Hexagonal SrPt2Ga3 from first principles

This crystal was derived from SrPt2Zn3 (P6/mmm; itself a constructed crystal) by replacing Zn by Ga.

How was it computed?
Structure relaxed by PBEsol in our DFT code. Relaxed separately: the hybrid HSE06 (our DFT code), the machine-learned potential SevenNet-l3i5 and mBEEF (VASP).

Computing times, on virtual CPUs of a shared AMD EPYC server
Method | k-points | One run
PBEsol (our DFT code) | 8×8×9 | 33 s on 1 CPU
r2SCAN (our DFT code) | 8×8×9 | 22 s on 1 CPU
mBEEF (VASP) | 8×8×9 | not given
HSE06 (our DFT code) | 7×7×7 | 28 s on 6 CPUs
SevenNet-l3i5 | n/a | under 1 s on 1 CPU
One run is the wall time to compute the 6-atom cell from scratch, at fixed geometry with those k-points, plus any analysis of its bands, orbitals and charges, which differs between methods.

HSE06 tends to make a metal's bands too wide and its moments too large, so a GGA is often nearer to measurement. mBEEF is a meta-GGA that was fitted to molecules, solids and adsorption together. The density of states is a broadened average over interpolated bands, and can be 20% or more from the value at the Fermi level itself.

Where are the atoms?
The crystal is hexagonal (P6/mmm). Its primitive cell in extended XYZ format, in Å:
6
Lattice="2.7825 4.8194 0 2.7825 -4.8194 0 0 0 -4.1238" pbc="T T T"
Ga 1.391 2.41 -2.062
Ga 2.782 0 -2.062
Ga 1.391 -2.41 -2.062
Sr 0 0 0
Pt 2.782 -1.606 0
Pt 2.782 1.606 0

What is known of its stability?
At 0 K, PBEsol finds no imaginary vibration at the zone centre, though r2SCAN in our DFT code finds a vibration that is very soft or unstable.

What does the calculation predict?
Property | PBEsol | HSE06 | SevenNet-l3i5 | mBEEF
Formation energy (eV/atom) | −0.668 | −0.765 | −0.697 | −0.759
Volume per atom (Å³) | 18.43 | 18.85 | 19.69 | 18.60
Bulk modulus (GPa) | 108 | 104 | 87 | n/a
Density of states at E_F (states/eV per atom) | 0.59 | 0.50 | n/a | 0.58
Shear modulus (GPa) | 38 | 39 | 19 | n/a
Debye temperature from elasticity (K) | 244 | 245 | 174 | n/a
Highest phonon at Γ (cm⁻¹) | 238 | 237 | 218 | n/a

It has no band gap in PBEsol, and the states at the Fermi level are mainly Ga p and Pt d. It has none in HSE06 either.